Relaxed point defects in NaCa2Cl5 (Cmcm)

Each is one defect in a periodic cell, named by the atoms that it adds and removes. Nearby atoms may have rearranged, and its site needn't be the most stable one. Unless it was free, the lattice is the bulk crystal's, which may come from another functional.

Sr in place of one Na atom (Ca12Cl30Na5Sr, charge -3), loosely relaxed in r2SCAN+rVV10:
48
Lattice="-8.0498 -6.5902 0 8.0498 -6.5902 0 0 0 13.3821" pbc="T T T"
Ca -2.1 -8.466 0.674
Ca 2.107 -8.478 0.669
Cl -2.746 -2.51 0.803
Ca -0.027 -2.08 0.798
Cl 2.704 -2.465 0.882
Cl -2.376 -5.944 1.563
Cl 2.378 -5.948 1.578
Cl 7.466 -6.228 1.666
Sr 0.012 -10.516 3.347
Cl -2.775 -9.472 3.331
Na -2.691 -3.906 3.337
Cl 0 -3.14 3.342
Cl 2.794 -9.468 3.36
Na 2.697 -3.904 3.356
Cl -7.506 -6.234 5.019
Cl -2.331 -5.937 5.111
Cl 2.387 -5.946 5.119
Cl -2.699 -2.466 5.828
Cl 2.742 -2.505 5.866
Ca 0.027 -2.088 5.896
Ca -2.078 -8.473 6.004
Ca 2.107 -8.462 6.019
Ca 0.039 -11.308 7.31
Cl -2.631 -10.785 7.487
Cl 2.685 -10.733 7.545
Ca -2.721 -4.731 7.501
Ca 2.766 -4.747 7.517
Cl 0.024 -4.312 7.571
Cl 0.001 -8.201 7.933
Cl -3.283 -7.242 8.225
Cl -0.183 -0.74 8.196
Cl 3.29 -7.256 8.252
Cl -0.021 -10.862 10.035
Na -1.97 -8.849 10.021
Na 1.865 -8.788 10.048
Cl -2.568 -3.668 10.03
Cl 2.625 -3.656 10.038
Na 0.027 -2.689 10.047
Cl -3.308 -7.265 11.826
Cl 3.266 -7.231 11.823
Cl 0.235 -0.733 11.887
Cl -0.014 -8.201 12.147
Cl 2.642 -10.775 12.536
Cl -2.673 -10.742 12.541
Ca -2.756 -4.757 12.539
Cl -0.006 -4.313 12.511
Ca 2.733 -4.723 12.578
Ca -0.023 -11.305 12.762

Sr in place of one Na atom (Ca12Cl30Na5Sr, charge -2, atomic moments summing to 0.3 μB), loosely relaxed in r2SCAN+rVV10:
48
Lattice="-8.0498 -6.5902 0 8.0498 -6.5902 0 0 0 13.3821" pbc="T T T"
Ca -2.775 -8.5 0.768
Ca 2.629 -8.458 0.791
Cl -2.773 -2.468 0.849
Cl -0.067 -9.046 0.856
Cl 2.608 -2.46 0.858
Ca -0.169 -1.42 1.202
Cl -6.506 -5.877 1.414
Cl -2.673 -5.97 1.596
Cl 2.541 -5.939 1.595
Sr -0.27 -11.263 3.331
Cl 2.566 -9.531 3.343
Cl -0.048 -3.255 3.32
Cl -2.781 -9.5 3.353
Na -2.776 -3.913 3.353
Na 2.613 -3.935 3.364
Cl -2.567 -5.975 5.117
Cl 2.365 -5.955 5.117
Cl -6.471 -5.862 5.225
Ca -0.173 -1.366 5.385
Cl -2.727 -2.497 5.838
Cl 2.58 -2.484 5.841
Cl -0.057 -9.031 5.888
Ca -2.789 -8.496 5.931
Ca 2.663 -8.465 5.898
Ca -0.028 -11.437 7.332
Ca -2.711 -4.726 7.515
Ca 2.582 -4.692 7.503
Cl -2.773 -10.732 7.62
Cl -0.068 -4.281 7.609
Cl 2.677 -10.636 7.705
Cl -0.169 -0.776 8.097
Cl -2.891 -7.259 8.315
Cl 2.858 -7.211 8.29
Cl -0.072 -10.309 10.018
Na -2.704 -9.334 10.027
Na 2.581 -9.231 10.03
Na -0.076 -2.678 10.016
Cl -2.695 -3.583 10.054
Cl 2.578 -3.541 10.051
Cl -2.679 -7.252 11.767
Cl 2.5 -7.197 11.778
Cl -0.228 -0.734 11.895
Cl -2.79 -10.728 12.426
Cl 2.674 -10.626 12.362
Ca -2.715 -4.715 12.585
Ca 2.566 -4.673 12.59
Cl -0.079 -4.12 12.645
Ca -0.043 -11.416 12.714

Sr in place of one Na atom (Ca12Cl30Na5Sr, atomic moments summing to 0.3 μB), loosely relaxed in r2SCAN+rVV10:
48
Lattice="-8.0498 -6.5902 0 8.0498 -6.5902 0 0 0 13.3821" pbc="T T T"
Ca -2.589 -8.653 0.723
Cl 0.185 -8.722 0.682
Ca 2.855 -8.41 0.736
Cl 2.751 -2.484 0.726
Ca 0.094 -1.874 0.82
Cl -2.58 -2.497 0.887
Cl -7.024 -6.063 1.595
Cl -2.623 -6.061 1.584
Cl 2.774 -5.902 1.559
Sr -0.154 -10.532 3.1
Cl 2.69 -9.555 3.318
Na -2.63 -3.981 3.293
Na 2.649 -3.871 3.309
Cl -2.842 -9.368 3.447
Cl 0.012 -2.991 3.358
Cl -0.354 -12.548 5.125
Cl -2.595 -5.89 5.132
Cl 2.645 -5.895 5.082
Cl -0.069 -9.025 5.852
Ca 2.642 -8.422 5.865
Cl -2.739 -2.402 5.896
Cl 2.62 -2.412 5.913
Ca -0.053 -1.918 5.901
Ca -2.772 -8.384 5.974
Cl 2.615 -10.793 7.403
Cl -2.736 -10.758 7.517
Ca -2.743 -4.712 7.541
Ca 2.623 -4.749 7.526
Cl -0.06 -4.214 7.501
Ca -0.062 -11.338 7.59
Cl 2.526 -7.297 8.281
Cl -2.954 -7.22 8.347
Cl 0.068 -0.702 8.298
Na -2.715 -9.303 9.996
Cl 2.589 -3.551 9.995
Cl 0.02 -10.19 10.073
Na 2.664 -9.346 10.054
Cl -2.702 -3.611 10.055
Na -0.063 -2.692 10.105
Cl 3.013 -7.275 11.71
Cl -2.496 -7.308 11.752
Cl -0.257 -0.639 11.868
Cl -2.718 -10.797 12.255
Cl 2.722 -10.748 12.547
Ca 2.705 -4.769 12.488
Ca -2.663 -4.814 12.589
Cl 0.021 -4.2 12.582
Ca -0.047 -11.295 12.748

Sr in place of one Na atom (Ca12Cl30Na5Sr, charge +1), relaxed in HSE06:
48
Lattice="-8.0498 -6.5902 0 8.0498 -6.5902 0 0 0 13.3821" pbc="T T T"
Ca -2.729 -8.401 0.746
Ca 2.737 -8.398 0.747
Cl 0.004 -8.988 0.786
Cl -2.675 -2.416 0.798
Cl 2.68 -2.414 0.799
Ca 0.003 -1.941 0.777
Cl -0.019 -12.546 1.544
Cl -2.71 -5.909 1.588
Cl 2.71 -5.906 1.588
Sr 0.006 -10.413 3.345
Cl -2.706 -9.502 3.344
Cl 2.716 -9.499 3.345
Na -2.637 -3.882 3.342
Na 2.644 -3.881 3.343
Cl 0.003 -2.948 3.345
Cl 0.016 -12.546 5.145
Cl -2.708 -5.906 5.1
Cl 2.711 -5.905 5.1
Cl 0.004 -8.987 5.903
Ca -2.729 -8.398 5.94
Ca 2.737 -8.397 5.942
Cl -2.674 -2.414 5.89
Cl 2.681 -2.414 5.89
Ca 0.003 -1.941 5.912
Cl -2.659 -10.776 7.46
Cl 2.666 -10.773 7.465
Ca -2.691 -4.735 7.528
Ca 2.696 -4.734 7.527
Cl 0.003 -4.24 7.492
Ca 0.004 -11.368 7.609
Cl -2.689 -7.254 8.32
Cl 2.695 -7.252 8.322
Cl -0.002 -0.726 8.301
Cl 0.002 -10.14 10.035
Na -2.715 -9.309 10.032
Na 2.719 -9.308 10.035
Cl -2.694 -3.592 10.036
Cl 2.697 -3.589 10.034
Na 0.001 -2.81 10.035
Cl -2.688 -7.255 11.748
Cl 2.698 -7.254 11.749
Cl 0.01 -0.727 11.77
Ca 0.001 -11.368 12.462
Ca -2.692 -4.737 12.543
Ca 2.695 -4.735 12.542
Cl -2.661 -10.775 12.604
Cl 2.664 -10.776 12.61
Cl 0.002 -4.241 12.579

Sr in place of one Na atom (Ca12Cl30Na5Sr, atomic moments summing to 0.3 μB), relaxed in HSE06:
48
Lattice="-8.0498 -6.5902 0 8.0498 -6.5902 0 0 0 13.3821" pbc="T T T"
Ca -2.59 -8.654 0.716
Cl 0.19 -8.737 0.706
Ca 2.859 -8.411 0.734
Cl 2.751 -2.492 0.711
Ca 0.098 -1.863 0.831
Cl -2.58 -2.492 0.89
Cl -2.645 -6.073 1.583
Cl -7.028 -6.045 1.603
Cl 2.791 -5.911 1.555
Sr -0.154 -10.55 3.108
Cl 2.656 -9.554 3.317
Na -2.656 -3.982 3.277
Na 2.688 -3.878 3.297
Cl -2.795 -9.375 3.445
Cl 0.021 -2.971 3.365
Cl -0.35 -12.545 5.133
Cl -2.593 -5.883 5.139
Cl 2.663 -5.897 5.089
Cl -0.067 -9.044 5.838
Ca 2.635 -8.425 5.858
Cl -2.741 -2.391 5.896
Cl 2.622 -2.412 5.919
Ca -0.051 -1.918 5.902
Ca -2.768 -8.385 5.97
Cl 2.615 -10.789 7.397
Cl -2.73 -10.762 7.519
Ca -2.743 -4.698 7.54
Ca 2.62 -4.748 7.528
Cl -0.062 -4.206 7.505
Ca -0.056 -11.34 7.602
Cl 2.518 -7.296 8.273
Cl -2.957 -7.207 8.336
Cl 0.07 -0.701 8.295
Na -2.729 -9.294 9.979
Cl 2.572 -3.565 9.991
Cl 0.024 -10.214 10.065
Na 2.671 -9.336 10.057
Cl -2.708 -3.624 10.058
Na -0.083 -2.687 10.128
Cl 3.024 -7.271 11.712
Cl -2.491 -7.309 11.752
Cl -0.276 -0.626 11.887
Cl -2.716 -10.795 12.239
Cl 2.723 -10.745 12.542
Ca 2.703 -4.771 12.486
Ca -2.666 -4.822 12.598
Cl 0.018 -4.191 12.59
Ca -0.049 -11.291 12.739

Sr in place of one Na atom (Ca12Cl30Na5Sr, charge -1, atomic moments summing to 0.4 μB), relaxed in HSE06:
48
Lattice="-8.0498 -6.5902 0 8.0498 -6.5902 0 0 0 13.3821" pbc="T T T"
Ca -2.772 -8.485 0.776
Ca 2.61 -8.459 0.806
Cl 2.624 -2.473 0.799
Cl -0.079 -9.141 0.942
Cl -2.784 -2.437 0.85
Ca -0.117 -1.573 0.966
Cl -6.646 -5.955 1.432
Cl -2.661 -5.962 1.594
Cl 2.751 -5.944 1.588
Sr -0.216 -11.175 3.349
Cl -2.768 -9.559 3.347
Cl 2.56 -9.558 3.35
Na -2.758 -3.899 3.345
Na 2.61 -3.904 3.332
Cl -0.049 -2.968 3.34
Cl -2.539 -5.944 5.107
Cl 2.499 -5.94 5.091
Cl -6.629 -5.95 5.252
Ca -0.102 -1.573 5.722
Cl -0.072 -9.131 5.777
Cl -2.77 -2.429 5.831
Ca -2.769 -8.463 5.907
Ca 2.625 -8.45 5.89
Cl 2.63 -2.476 5.855
Ca -0.023 -11.403 7.415
Cl -0.059 -4.088 7.428
Ca -2.703 -4.695 7.494
Ca 2.595 -4.702 7.488
Cl -2.756 -10.736 7.578
Cl 2.677 -10.638 7.665
Cl -2.792 -7.235 8.295
Cl 2.58 -7.22 8.292
Cl -0.216 -0.691 8.261
Cl -0.054 -10.311 10.031
Na -2.711 -9.316 10.024
Na 2.617 -9.251 10.05
Cl -2.674 -3.61 10.046
Cl 2.573 -3.595 10.037
Na -0.069 -2.725 10.053
Cl -2.655 -7.249 11.777
Cl 2.29 -7.235 11.803
Cl -0.279 -0.684 11.817
Cl 2.677 -10.65 12.41
Cl -2.76 -10.745 12.465
Ca -2.704 -4.713 12.587
Ca 2.595 -4.72 12.573
Ca -0.032 -11.398 12.656
Cl -0.06 -4.092 12.687

Sr in place of one Na atom (Ca12Cl30Na5Sr, charge -2, atomic moments summing to 0.2 μB), relaxed in HSE06:
48
Lattice="-8.0498 -6.5902 0 8.0498 -6.5902 0 0 0 13.3821" pbc="T T T"
Ca -2.782 -8.499 0.775
Ca 2.622 -8.457 0.792
Cl -0.071 -9.074 0.865
Cl -2.782 -2.451 0.853
Cl 2.609 -2.466 0.861
Ca -0.178 -1.4 1.22
Cl -6.516 -5.858 1.407
Cl -2.657 -5.972 1.588
Cl 2.571 -5.946 1.591
Sr -0.262 -11.271 3.327
Cl 2.565 -9.495 3.345
Cl -0.036 -3.239 3.32
Cl -2.75 -9.539 3.352
Na -2.773 -3.914 3.352
Na 2.645 -3.947 3.369
Cl -2.549 -5.978 5.122
Cl 2.367 -5.963 5.122
Cl -6.488 -5.844 5.228
Ca -0.183 -1.348 5.363
Cl -2.737 -2.486 5.828
Cl 2.583 -2.491 5.835
Cl -0.06 -9.057 5.88
Ca -2.793 -8.499 5.924
Ca 2.656 -8.465 5.898
Ca -0.027 -11.434 7.352
Ca -2.709 -4.716 7.512
Ca 2.568 -4.689 7.502
Cl -2.777 -10.737 7.612
Cl 2.677 -10.62 7.705
Cl -0.075 -4.327 7.657
Cl -0.156 -0.778 8.073
Cl -2.91 -7.253 8.307
Cl 2.859 -7.205 8.287
Cl -0.072 -10.336 10.02
Na -2.711 -9.325 10.031
Na 2.588 -9.216 10.028
Na -0.097 -2.679 10.016
Cl -2.707 -3.585 10.052
Cl 2.576 -3.551 10.051
Cl -2.696 -7.243 11.774
Cl 2.487 -7.193 11.78
Cl -0.209 -0.729 11.91
Cl -2.787 -10.734 12.449
Cl 2.678 -10.609 12.359
Ca -2.707 -4.699 12.585
Ca 2.557 -4.669 12.592
Cl -0.079 -4.153 12.612
Ca -0.036 -11.414 12.695

Sr in place of one Na atom (Ca12Cl30Na5Sr, charge -3), loosely relaxed in HSE06:
48
Lattice="-8.0498 -6.5902 0 8.0498 -6.5902 0 0 0 13.3821" pbc="T T T"
Ca -2.061 -8.457 0.657
Ca 2.08 -8.474 0.655
Cl -2.743 -2.541 0.8
Ca -0.037 -2.092 0.808
Cl 2.674 -2.49 0.878
Cl -2.384 -5.956 1.555
Cl 2.355 -5.959 1.567
Cl 7.441 -6.234 1.665
Sr 0.009 -10.523 3.316
Cl -2.74 -9.44 3.329
Na -2.737 -3.912 3.337
Cl -0.003 -3.152 3.345
Cl 2.753 -9.442 3.367
Na 2.74 -3.915 3.354
Cl -7.456 -6.234 5.021
Cl -2.335 -5.951 5.124
Cl 2.387 -5.96 5.134
Cl -2.672 -2.49 5.831
Cl 2.74 -2.544 5.875
Ca 0.039 -2.102 5.886
Ca -2.069 -8.467 6.028
Ca 2.074 -8.455 6.04
Ca 0.038 -11.344 7.329
Cl -2.625 -10.763 7.522
Ca 2.77 -4.768 7.53
Ca -2.726 -4.735 7.504
Cl 2.673 -10.71 7.58
Cl 0.025 -4.307 7.586
Cl 0.001 -8.13 7.982
Cl 3.323 -7.26 8.24
Cl -3.311 -7.23 8.218
Cl -0.2 -0.757 8.174
Cl -0.02 -10.873 10.036
Na -1.929 -8.78 10.02
Na 1.885 -8.775 10.046
Cl -2.565 -3.694 10.028
Cl 2.609 -3.689 10.037
Na 0.03 -2.688 10.043
Cl -3.33 -7.261 11.84
Cl 3.299 -7.225 11.84
Cl 0.239 -0.748 11.905
Cl -0.006 -8.129 12.087
Cl 2.632 -10.752 12.506
Cl -2.667 -10.709 12.504
Ca -2.763 -4.767 12.532
Cl -0.011 -4.297 12.494
Ca 2.734 -4.73 12.574
Ca -0.028 -11.336 12.75

Sc in place of one Na atom (Ca12Cl30Na5Sc, charge +2), loosely relaxed in r2SCAN+rVV10:
48
Lattice="-8.0498 -6.5902 0 8.0498 -6.5902 0 0 0 13.3821" pbc="T T T"
Ca -2.733 -8.434 0.782
Ca 2.739 -8.434 0.777
Ca 0.004 -1.848 0.807
Cl -2.675 -2.434 0.9
Cl 2.682 -2.436 0.9
Cl 0.004 -9.007 1.168
Cl -2.816 -5.943 1.601
Cl 2.821 -5.945 1.6
Cl 0.009 -12.328 1.688
Sc 0.001 -10.488 3.347
Cl -2.444 -9.86 3.343
Cl 2.447 -9.863 3.342
Na -2.489 -3.983 3.344
Na 2.494 -3.984 3.344
Cl 0.002 -2.894 3.343
Cl -0.004 -12.33 5
Cl -2.818 -5.944 5.088
Cl 2.822 -5.945 5.087
Cl 0.002 -9.005 5.524
Cl -2.675 -2.436 5.787
Cl 2.682 -2.437 5.788
Ca -2.734 -8.435 5.907
Ca 2.739 -8.436 5.907
Ca 0.003 -1.848 5.881
Cl -2.668 -10.777 7.425
Cl 2.672 -10.78 7.423
Cl 0.002 -4.127 7.446
Ca -2.667 -4.76 7.521
Ca 2.671 -4.76 7.521
Ca 0.002 -11.221 7.587
Cl 0.004 -0.59 8.229
Cl -2.438 -7.3 8.276
Cl 2.448 -7.3 8.276
Cl 0.002 -10.071 10.033
Na -2.738 -9.299 10.035
Na 2.742 -9.3 10.033
Cl -2.681 -3.591 10.035
Cl 2.685 -3.592 10.036
Na 0.002 -2.656 10.036
Cl -2.443 -7.299 11.795
Cl 2.447 -7.299 11.792
Cl 0.001 -0.589 11.843
Ca 0.004 -11.219 12.48
Ca -2.664 -4.76 12.549
Ca 2.672 -4.761 12.549
Cl -2.667 -10.778 12.649
Cl 2.674 -10.778 12.646
Cl 0.004 -4.127 12.625

Sc in place of one Na atom (Ca12Cl30Na5Sc, atomic moments summing to 1.3 μB), relaxed in r2SCAN+rVV10:
48
Lattice="-8.0498 -6.5902 0 8.0498 -6.5902 0 0 0 13.3821" pbc="T T T"
Cl 0.005 -8.981 0.787
Cl -2.676 -2.406 0.835
Cl 2.685 -2.405 0.836
Ca 0.004 -1.797 0.839
Ca -2.663 -8.473 0.881
Ca 2.673 -8.471 0.875
Cl -2.702 -5.925 1.61
Cl 2.706 -5.924 1.609
Cl 0.009 -12.402 1.651
Sc 0.002 -10.27 3.344
Cl -2.69 -9.762 3.347
Cl 2.694 -9.759 3.341
Na -2.613 -3.901 3.342
Na 2.618 -3.902 3.343
Cl 0.003 -2.964 3.344
Cl -0.004 -12.401 5.037
Cl -2.703 -5.925 5.078
Cl 2.705 -5.925 5.078
Ca -2.668 -8.472 5.812
Ca 2.669 -8.473 5.809
Ca 0.001 -1.797 5.85
Cl 0 -8.981 5.901
Cl -2.68 -2.406 5.852
Cl 2.682 -2.405 5.853
Cl -2.686 -10.791 7.45
Cl 2.69 -10.791 7.447
Ca 0.002 -11.281 7.501
Ca -2.671 -4.759 7.495
Ca 2.674 -4.758 7.496
Cl 0.001 -4.142 7.467
Cl -2.655 -7.304 8.255
Cl 2.658 -7.305 8.252
Cl 0.002 -0.64 8.264
Cl 0.003 -10.194 10.036
Na -2.688 -9.315 10.035
Na 2.695 -9.317 10.033
Cl -2.675 -3.625 10.036
Cl 2.683 -3.623 10.036
Na 0.004 -2.686 10.034
Cl -2.653 -7.306 11.819
Cl 2.667 -7.304 11.814
Cl 0.002 -0.641 11.806
Ca 0.004 -11.282 12.571
Cl -2.684 -10.79 12.623
Cl 2.692 -10.789 12.619
Ca -2.669 -4.76 12.576
Ca 2.676 -4.758 12.575
Cl 0.003 -4.141 12.603

Sc in place of one Na atom (Ca12Cl30Na5Sc, charge -2, atomic moments summing to 1.3 μB), loosely relaxed in r2SCAN+rVV10:
48
Lattice="-8.0498 -6.5902 0 8.0498 -6.5902 0 0 0 13.3821" pbc="T T T"
Cl -2.756 -2.513 0.731
Cl 2.729 -2.473 0.773
Ca -0.03 -1.97 0.756
Ca -2.103 -8.528 0.858
Ca 2.071 -8.524 0.897
Cl -3.141 -6.041 1.505
Cl 3.146 -6.035 1.521
Cl 7.472 -6.195 1.739
Cl -0.046 -7.648 2.609
Sc 0.125 -10.355 2.677
Na -2.702 -3.97 3.146
Na 2.743 -3.973 3.161
Cl 0.018 -3.127 3.298
Cl -2.609 -9.87 3.398
Cl 2.699 -9.767 3.474
Cl 0.162 -12.308 5.003
Cl -2.582 -5.891 5.04
Cl 2.615 -5.895 5.059
Ca -2.603 -8.465 5.725
Ca 0.033 -1.746 5.685
Ca 2.7 -8.438 5.827
Cl -2.637 -2.384 5.805
Cl 2.711 -2.378 5.772
Cl 0.042 -8.802 6.257
Cl -2.668 -10.782 7.401
Cl 0.033 -4.125 7.382
Ca 0.038 -11.278 7.506
Cl 2.741 -10.761 7.478
Ca -2.638 -4.733 7.462
Ca 2.705 -4.7 7.457
Cl -2.893 -7.29 8.2
Cl -0.013 -0.687 8.168
Cl 2.966 -7.233 8.261
Cl 0.001 -10.258 9.998
Na -2.619 -9.291 10.047
Na 2.641 -9.265 10.042
Cl -2.598 -3.614 9.976
Cl 2.664 -3.61 9.988
Na 0.025 -2.691 10.045
Cl -2.213 -7.28 11.756
Cl 2.188 -7.264 11.775
Cl 0.12 -0.695 11.793
Cl 2.701 -10.843 12.256
Cl -2.674 -10.823 12.36
Ca -2.745 -4.8 12.559
Ca 2.748 -4.794 12.587
Cl 0.003 -4.267 12.566
Ca 0.031 -11.319 12.808

Sc in place of one Na atom (Ca12Cl30Na5Sc, charge -1, atomic moments summing to 0.8 μB), relaxed in r2SCAN+rVV10:
48
Lattice="-8.0498 -6.5902 0 8.0498 -6.5902 0 0 0 13.3821" pbc="T T T"
Ca 2.169 -8.557 0.849
Cl -2.748 -2.488 0.768
Cl 2.75 -2.476 0.796
Ca -0.001 -1.966 0.767
Ca -2.144 -8.549 0.866
Cl 3.108 -6.054 1.528
Cl -3.112 -6.05 1.523
Cl -0.286 -12.65 1.676
Cl 0.009 -7.738 2.561
Sc 0.01 -10.32 2.78
Na -2.693 -3.978 3.175
Na 2.709 -3.984 3.18
Cl 0.008 -3.09 3.3
Cl -2.604 -9.846 3.406
Cl 2.622 -9.829 3.408
Cl 0.094 -12.3 4.972
Cl -2.587 -5.909 5.042
Cl 2.62 -5.913 5.047
Ca 0.023 -1.749 5.707
Ca -2.652 -8.447 5.799
Ca 2.703 -8.445 5.818
Cl -2.657 -2.396 5.765
Cl 2.7 -2.394 5.76
Cl 0.025 -8.867 6.075
Cl -2.671 -10.77 7.415
Cl 0.025 -4.116 7.375
Ca 0.029 -11.274 7.48
Cl 2.726 -10.757 7.454
Ca -2.644 -4.727 7.459
Ca 2.697 -4.72 7.457
Cl -2.865 -7.273 8.238
Cl 2.928 -7.259 8.249
Cl -0.006 -0.663 8.166
Cl 0.01 -10.235 9.986
Cl -2.623 -3.622 9.997
Cl 2.673 -3.624 9.999
Na 0.021 -2.693 10.018
Na -2.626 -9.28 10.057
Na 2.659 -9.269 10.055
Cl -2.132 -7.299 11.803
Cl 2.142 -7.288 11.798
Cl 0.111 -0.684 11.8
Cl -2.69 -10.802 12.426
Cl 2.703 -10.809 12.394
Ca -2.707 -4.81 12.566
Ca 2.715 -4.799 12.582
Cl 0.002 -4.242 12.587
Ca 0.005 -11.28 12.657

Sc in place of one Na atom (Ca12Cl30Na5Sc, charge +1, atomic moments summing to 0.8 μB), loosely relaxed in r2SCAN+rVV10:
48
Lattice="-8.0498 -6.5902 0 8.0498 -6.5902 0 0 0 13.3821" pbc="T T T"
Ca -2.707 -8.441 0.813
Ca 2.714 -8.44 0.811
Ca 0.003 -1.85 0.828
Cl -2.678 -2.419 0.856
Cl 2.685 -2.419 0.857
Cl 0.004 -9.007 1.008
Cl 0.009 -12.423 1.648
Cl -2.707 -5.926 1.603
Cl 2.71 -5.926 1.603
Sc 0.003 -10.451 3.345
Cl -2.563 -9.698 3.345
Cl 2.569 -9.698 3.342
Na -2.621 -3.91 3.343
Na 2.626 -3.911 3.343
Cl 0.003 -2.963 3.343
Cl -0.003 -12.423 5.04
Cl -2.707 -5.925 5.084
Cl 2.71 -5.926 5.085
Cl 0.001 -9.006 5.681
Cl -2.679 -2.418 5.831
Cl 2.683 -2.418 5.831
Ca -2.709 -8.441 5.877
Ca 2.712 -8.442 5.876
Ca 0.002 -1.85 5.86
Cl -2.675 -10.778 7.445
Cl 2.68 -10.778 7.444
Ca 0.002 -11.273 7.539
Ca -2.671 -4.753 7.511
Ca 2.674 -4.753 7.511
Cl 0.002 -4.149 7.465
Cl 0.003 -0.635 8.246
Cl -2.605 -7.293 8.283
Cl 2.607 -7.294 8.282
Cl 0.001 -10.136 10.036
Na -2.713 -9.322 10.035
Na 2.715 -9.324 10.035
Cl -2.677 -3.607 10.036
Cl 2.683 -3.607 10.036
Na 0.005 -2.685 10.033
Cl -2.602 -7.294 11.789
Cl 2.615 -7.293 11.787
Cl 0.002 -0.636 11.823
Ca 0.004 -11.275 12.531
Cl -2.674 -10.778 12.626
Cl 2.681 -10.778 12.625
Ca -2.67 -4.755 12.56
Ca 2.676 -4.753 12.559
Cl 0.003 -4.149 12.604

Sc in place of one Na atom (Ca12Cl30Na5Sc, charge +2), relaxed in HSE06:
48
Lattice="-8.0498 -6.5902 0 8.0498 -6.5902 0 0 0 13.3821" pbc="T T T"
Ca -2.738 -8.434 0.782
Ca 2.744 -8.435 0.781
Ca 0.003 -1.852 0.82
Cl -2.676 -2.438 0.9
Cl 2.682 -2.438 0.9
Cl 0.003 -9.016 1.19
Cl 2.833 -5.951 1.591
Cl -2.828 -5.949 1.592
Cl 0.006 -12.318 1.709
Sc 0.002 -10.474 3.345
Cl -2.426 -9.877 3.344
Cl 2.431 -9.878 3.344
Na -2.501 -4.003 3.344
Na 2.506 -4.005 3.343
Cl 0.002 -2.88 3.344
Cl -0.002 -12.319 4.979
Cl -2.829 -5.95 5.097
Cl 2.833 -5.951 5.096
Cl 0.003 -9.015 5.499
Cl -2.676 -2.438 5.788
Cl 2.681 -2.438 5.788
Ca -2.739 -8.435 5.907
Ca 2.744 -8.435 5.906
Ca 0.003 -1.853 5.869
Cl -2.664 -10.768 7.431
Cl 2.668 -10.77 7.429
Cl 0.003 -4.124 7.439
Ca -2.664 -4.758 7.521
Ca 2.669 -4.758 7.52
Ca 0.002 -11.233 7.599
Cl 0.004 -0.594 8.213
Cl -2.424 -7.289 8.267
Cl 2.434 -7.29 8.266
Cl 0.002 -10.077 10.035
Na -2.745 -9.274 10.035
Na 2.749 -9.275 10.033
Cl -2.681 -3.599 10.035
Cl 2.686 -3.599 10.035
Na 0.003 -2.653 10.035
Cl -2.428 -7.289 11.804
Cl 2.434 -7.29 11.802
Cl 0.002 -0.594 11.857
Ca 0.003 -11.233 12.471
Ca -2.663 -4.757 12.55
Ca 2.67 -4.758 12.55
Cl -2.663 -10.768 12.641
Cl 2.669 -10.769 12.64
Cl 0.003 -4.124 12.631

Sc in place of one Na atom (Ca12Cl30Na5Sc, charge +1, atomic moments summing to 0.8 μB), relaxed in HSE06:
48
Lattice="-8.0498 -6.5902 0 8.0498 -6.5902 0 0 0 13.3821" pbc="T T T"
Ca -2.716 -8.448 0.809
Ca 2.723 -8.448 0.808
Ca 0.003 -1.851 0.831
Cl -2.672 -2.413 0.853
Cl 2.679 -2.413 0.852
Cl 0.003 -9.027 1.021
Cl -2.718 -5.93 1.603
Cl 2.721 -5.93 1.603
Cl 0.008 -12.415 1.658
Sc 0.004 -10.458 3.344
Cl -2.534 -9.697 3.345
Cl 2.541 -9.696 3.344
Na -2.654 -3.903 3.343
Na 2.659 -3.902 3.343
Cl 0.002 -2.951 3.344
Cl -0.002 -12.414 5.031
Cl -2.719 -5.929 5.086
Cl 2.722 -5.929 5.084
Cl 0.003 -9.027 5.667
Cl -2.674 -2.413 5.836
Cl 2.678 -2.413 5.836
Ca -2.717 -8.447 5.88
Ca 2.721 -8.447 5.879
Ca 0.002 -1.85 5.856
Ca 0.001 -11.286 7.549
Cl -2.67 -10.781 7.454
Cl 2.672 -10.782 7.454
Ca -2.672 -4.744 7.51
Ca 2.677 -4.746 7.509
Cl 0.003 -4.15 7.464
Cl 0.004 -0.64 8.247
Cl -2.6 -7.282 8.28
Cl 2.602 -7.283 8.279
Cl 0.003 -10.148 10.035
Na -2.726 -9.304 10.035
Na 2.73 -9.304 10.035
Cl -2.675 -3.616 10.034
Cl 2.681 -3.616 10.034
Na 0.005 -2.701 10.034
Cl -2.597 -7.283 11.792
Cl 2.61 -7.282 11.79
Cl 0.002 -0.64 11.823
Ca 0.003 -11.287 12.522
Cl -2.668 -10.782 12.618
Cl 2.674 -10.782 12.614
Ca -2.671 -4.744 12.56
Ca 2.678 -4.744 12.561
Cl 0.004 -4.151 12.606

Sc in place of one Na atom (Ca12Cl30Na5Sc, atomic moments summing to 1.2 μB), relaxed in HSE06:
48
Lattice="-8.0498 -6.5902 0 8.0498 -6.5902 0 0 0 13.3821" pbc="T T T"
Cl 0.006 -9.007 0.793
Cl -2.67 -2.398 0.827
Cl 2.679 -2.397 0.827
Ca 0.004 -1.789 0.843
Ca -2.663 -8.481 0.877
Ca 2.674 -8.479 0.871
Cl 0.009 -12.396 1.645
Cl -2.71 -5.93 1.61
Cl 2.714 -5.93 1.609
Sc 0.002 -10.253 3.344
Cl -2.662 -9.745 3.347
Cl 2.667 -9.742 3.341
Na -2.649 -3.894 3.343
Na 2.653 -3.894 3.343
Cl 0.002 -2.946 3.344
Cl -0.004 -12.396 5.043
Cl -2.711 -5.929 5.079
Cl 2.714 -5.929 5.078
Ca -2.668 -8.479 5.815
Ca 2.669 -8.479 5.812
Ca 0.001 -1.788 5.845
Cl 0.001 -9.007 5.896
Cl -2.674 -2.398 5.861
Cl 2.675 -2.397 5.863
Ca 0.001 -11.292 7.514
Cl -2.691 -10.796 7.463
Cl 2.693 -10.797 7.461
Ca -2.673 -4.752 7.494
Ca 2.677 -4.754 7.494
Cl 0.002 -4.141 7.458
Cl -2.661 -7.295 8.255
Cl 2.664 -7.297 8.251
Cl 0.002 -0.653 8.27
Cl 0.003 -10.191 10.035
Na -2.709 -9.305 10.036
Na 2.715 -9.304 10.033
Cl -2.671 -3.638 10.034
Cl 2.676 -3.637 10.034
Na 0.003 -2.713 10.035
Cl -2.658 -7.297 11.819
Cl 2.672 -7.294 11.815
Cl 0.002 -0.653 11.801
Ca 0.004 -11.292 12.556
Cl -2.687 -10.797 12.611
Cl 2.695 -10.796 12.606
Ca -2.671 -4.753 12.575
Ca 2.68 -4.752 12.576
Cl 0.005 -4.142 12.613
